Relaxed structures from a DFT study of a free-standing (-101) film of 8 cation layers cut from monoclinic (P21/c) Hf0.5Zr0.5O2; Hf and Zr in alternate planes, with 1 × (O replaced by 2 Cl) on each face per 35 Å² cell

They can include metastable forms, forms that only their symmetry keeps from distorting, and reference structures, such as a clean host or a free molecule. Many lattices were held, and may come from another functional. Learned potentials proposed many of the starting structures, and made any amorphous part.

A film (4 Cl, 8 Hf, 30 O and 8 Zr atoms), relaxed in r2SCAN+rVV10:
50
Lattice="5.2088 0 0 0 6.7262 0 0 0 33" pbc="T T F"
Cl 4.941 0.471 6.993
Cl 1.073 3.189 8.154
Hf 0.123 0.959 9.274
O 1.208 5.913 9.527
O 3.955 6.24 9.782
Zr 5.038 4.47 9.934
O 4.201 2.485 10.167
O 1.629 1.371 10.654
Zr 2.379 6.132 11.206
O 1.287 4.11 11.397
O 3.832 4.538 11.698
Hf 2.819 2.605 11.752
O 3.519 0.737 12.341
O 0.871 6.275 12.649
Hf 0.214 4.358 13.283
O 1.286 2.395 13.38
O 3.957 2.852 13.638
Zr 5.001 0.879 13.775
O 4.3 5.658 14.394
O 1.707 4.563 14.644
Zr 2.398 2.61 15.234
O 1.348 0.626 15.387
O 3.876 1.095 15.632
Hf 2.82 5.86 15.787
O 3.471 3.928 16.4
O 0.866 2.794 16.598
Hf 0.216 0.862 17.213
O 1.272 5.626 17.368
O 3.952 6.096 17.613
Zr 5.002 4.111 17.766
O 4.31 2.158 18.355
O 1.694 1.064 18.606
Zr 2.396 5.843 19.224
O 1.352 3.87 19.362
O 3.889 4.327 19.619
Hf 2.817 2.364 19.716
O 3.475 0.447 20.35
O 0.911 5.986 20.657
Hf 0.213 4.117 21.247
O 1.227 2.184 21.302
O 3.89 2.612 21.602
Zr 4.983 0.59 21.793
O 4.234 5.351 22.348
O 1.597 4.238 22.831
Zr 2.433 2.253 23.065
O 1.35 0.482 23.217
O 3.811 0.81 23.472
Hf 2.726 5.765 23.726
Cl 3.672 3.534 24.848
Cl 2.339 6.257 26.007
